Relaxed structures: P63/mmc Ti(10-11) on P-6m2 LiPd(10-11)

5 cells of Ti(10-11) on 6 of LiPd(10-11), with [2-1-1-3] along [1-210]; the film is strained by +1.8% and +0.2% in the plane and −1.1% along its normal. The learned potential PET-MAD placed the film on the substrate, for up to three pairs of terminations. DFT then relaxed up to 6 Å on each side of the interface, with the rest of the substrate held and the rest of the film rigid, and the same atoms of each slab alone.

The interface (Li36Pd36Ti60), relaxed in r2SCAN+rVV10:
132
Lattice="-5.5204 0 0 1.3801 -14.309 0 0 0 38.4" pbc="T T F"
Pd -2.754 -13.453 7.46
Pd 0.006 -13.453 7.46
Li -2.756 -10.916 7.457
Li 0.004 -10.916 7.457
Pd -4.134 -8.684 7.46
Pd -1.374 -8.684 7.46
Li -4.136 -6.146 7.457
Li -1.376 -6.146 7.457
Pd -2.754 -3.914 7.46
Pd 0.006 -3.914 7.46
Li -2.756 -1.377 7.457
Li 0.004 -1.377 7.457
Pd -4.137 -12.188 9.426
Pd -1.377 -12.188 9.426
Pd -2.757 -7.419 9.426
Pd 0.003 -7.419 9.426
Pd -4.137 -2.649 9.426
Pd -1.377 -2.649 9.426
Li -4.142 -9.659 9.691
Li -1.382 -9.659 9.691
Li -2.762 -4.889 9.691
Li -0.002 -4.889 9.691
Li -4.142 -0.12 9.691
Li -1.382 -0.12 9.691
Pd -2.759 -10.981 11.471
Pd 0.002 -10.981 11.471
Pd -4.139 -6.212 11.471
Pd -1.379 -6.212 11.471
Pd -2.759 -1.442 11.471
Pd 0.002 -1.442 11.471
Li -4.141 -13.171 11.773
Li -1.381 -13.171 11.773
Li -2.761 -8.401 11.773
Li -0.001 -8.401 11.773
Li -4.141 -3.631 11.773
Li -1.381 -3.631 11.773
Pd -4.145 -9.758 13.581
Pd -1.383 -9.758 13.571
Pd -2.754 -4.971 13.621
Pd 0.002 -4.975 13.624
Pd -4.155 -0.225 13.603
Pd -1.388 -0.229 13.595
Li -2.745 -11.977 13.677
Li -0.005 -11.974 13.679
Li -4.117 -7.154 13.701
Li -1.353 -7.161 13.677
Li -2.748 -2.41 13.739
Li 0.018 -2.432 13.721
Pd -1.403 -13.065 15.501
Pd -4.166 -13.009 15.507
Pd -2.726 -8.26 15.463
Pd 0.004 -8.26 15.466
Pd -4.128 -3.508 15.567
Pd -1.377 -3.504 15.587
Li -2.874 -10.763 15.753
Li -0.142 -10.791 15.783
Li -4.17 -6.044 15.942
Li -1.447 -6.023 15.867
Li -0.126 -1.237 15.873
Li -2.804 -1.25 15.965
Li -4.109 -9.029 17.346
Li -2.922 -13.778 17.54
Li -1.336 -9.165 17.481
Li 0.02 -13.615 17.562
Li -2.676 -4.361 17.644
Li 0.033 -4.246 17.577
Pd -1.704 -11.688 17.903
Pd -4.361 -11.356 17.982
Pd -0.161 -6.94 18.004
Pd -4.323 -1.978 17.977
Pd -2.877 -7.093 18.123
Pd -1.537 -1.992 18.285
Ti -0.406 -11.497 19.943
Ti 0.431 -8.701 19.891
Ti -4.251 -5.805 19.851
Ti -2.691 -0.14 19.855
Ti -3.461 -2.987 19.997
Ti -2.413 -9.451 20.114
Ti 0.048 -0.839 20.141
Ti -3.192 -12.283 20.162
Ti -1.53 -6.544 20.221
Ti -0.711 -3.707 20.24
Ti 0.245 -13.309 22
Ti -4.385 -10.416 22.039
Ti -3.632 -7.594 21.999
Ti -2.738 -4.695 22.048
Ti -1.958 -1.814 22.024
Ti -2.508 -14.032 22.335
Ti -0.858 -8.365 22.34
Ti -1.641 -11.171 22.389
Ti 0.046 -5.457 22.362
Ti -4.709 -2.586 22.401
Ti -3.631 -12.182 24.211
Ti -2.801 -9.323 24.233
Ti -1.975 -6.467 24.196
Ti -1.144 -3.611 24.215
Ti -0.314 -0.732 24.226
Ti -0.867 -12.94 24.606
Ti -0.039 -10.078 24.606
Ti -4.731 -7.217 24.606
Ti -3.903 -4.355 24.606
Ti -3.075 -1.493 24.606
Ti -2.876 -13.934 26.407
Ti -2.048 -11.073 26.407
Ti -1.22 -8.211 26.407
Ti -0.392 -5.349 26.407
Ti -5.084 -2.487 26.407
Ti 0.725 -11.829 26.81
Ti -3.968 -8.967 26.81
Ti -3.139 -6.105 26.81
Ti -2.311 -3.243 26.81
Ti -1.483 -0.381 26.81
Ti -1.295 -12.826 28.589
Ti -0.467 -9.964 28.589
Ti 0.361 -7.103 28.589
Ti -4.331 -4.241 28.589
Ti -3.503 -1.379 28.589
Ti -4.005 -13.58 29.042
Ti -3.177 -10.718 29.042
Ti -2.349 -7.856 29.042
Ti -1.521 -4.994 29.042
Ti -0.693 -2.132 29.042
Ti 0.219 -11.695 30.638
Ti -4.473 -8.833 30.638
Ti -3.645 -5.971 30.638
Ti -2.817 -3.109 30.638
Ti -1.989 -0.247 30.638
Ti -2.519 -12.453 31.055
Ti -1.691 -9.591 31.055
Ti -0.863 -6.73 31.055
Ti -0.035 -3.868 31.055
Ti -4.727 -1.006 31.055

The strained slab of P63/mmc Ti(10-11) alone (Ti60), relaxed in r2SCAN+rVV10:
60
Lattice="-5.5204 0 0 1.3801 -14.309 0 0 0 25.6" pbc="T T F"
Ti -0.489 -11.476 7.181
Ti 0.339 -8.614 7.181
Ti -4.354 -5.752 7.181
Ti -3.525 -2.89 7.181
Ti -2.697 -0.029 7.181
Ti -3.156 -12.248 7.61
Ti -2.328 -9.386 7.61
Ti -1.5 -6.524 7.61
Ti -0.672 -3.662 7.61
Ti -5.364 -0.801 7.61
Ti 0.228 -13.232 9.272
Ti -4.464 -10.37 9.272
Ti -3.636 -7.509 9.272
Ti -2.808 -4.647 9.272
Ti -1.98 -1.785 9.272
Ti -2.482 -13.989 9.702
Ti -1.654 -11.127 9.702
Ti -0.826 -8.265 9.702
Ti 0.002 -5.403 9.702
Ti -4.69 -2.542 9.702
Ti -3.647 -12.128 11.495
Ti -2.819 -9.266 11.495
Ti -1.991 -6.404 11.495
Ti -1.163 -3.543 11.495
Ti -0.335 -0.681 11.495
Ti -0.872 -12.888 11.898
Ti -0.044 -10.026 11.898
Ti -4.736 -7.165 11.898
Ti -3.908 -4.303 11.898
Ti -3.08 -1.441 11.898
Ti -2.882 -13.882 13.7
Ti -2.053 -11.021 13.7
Ti -1.225 -8.159 13.7
Ti -0.397 -5.297 13.7
Ti -5.09 -2.435 13.7
Ti 0.72 -11.777 14.102
Ti -3.973 -8.915 14.102
Ti -3.145 -6.053 14.102
Ti -2.317 -3.191 14.102
Ti -1.489 -0.329 14.102
Ti -1.3 -12.774 15.881
Ti -0.472 -9.912 15.881
Ti 0.356 -7.051 15.881
Ti -4.336 -4.189 15.881
Ti -3.508 -1.327 15.881
Ti -4.01 -13.528 16.335
Ti -3.182 -10.666 16.335
Ti -2.354 -7.804 16.335
Ti -1.526 -4.942 16.335
Ti -0.698 -2.08 16.335
Ti 0.214 -11.643 17.931
Ti -4.478 -8.781 17.931
Ti -3.65 -5.919 17.931
Ti -2.822 -3.057 17.931
Ti -1.994 -0.196 17.931
Ti -2.525 -12.401 18.348
Ti -1.696 -9.539 18.348
Ti -0.868 -6.678 18.348
Ti -0.04 -3.816 18.348
Ti -4.733 -0.954 18.348
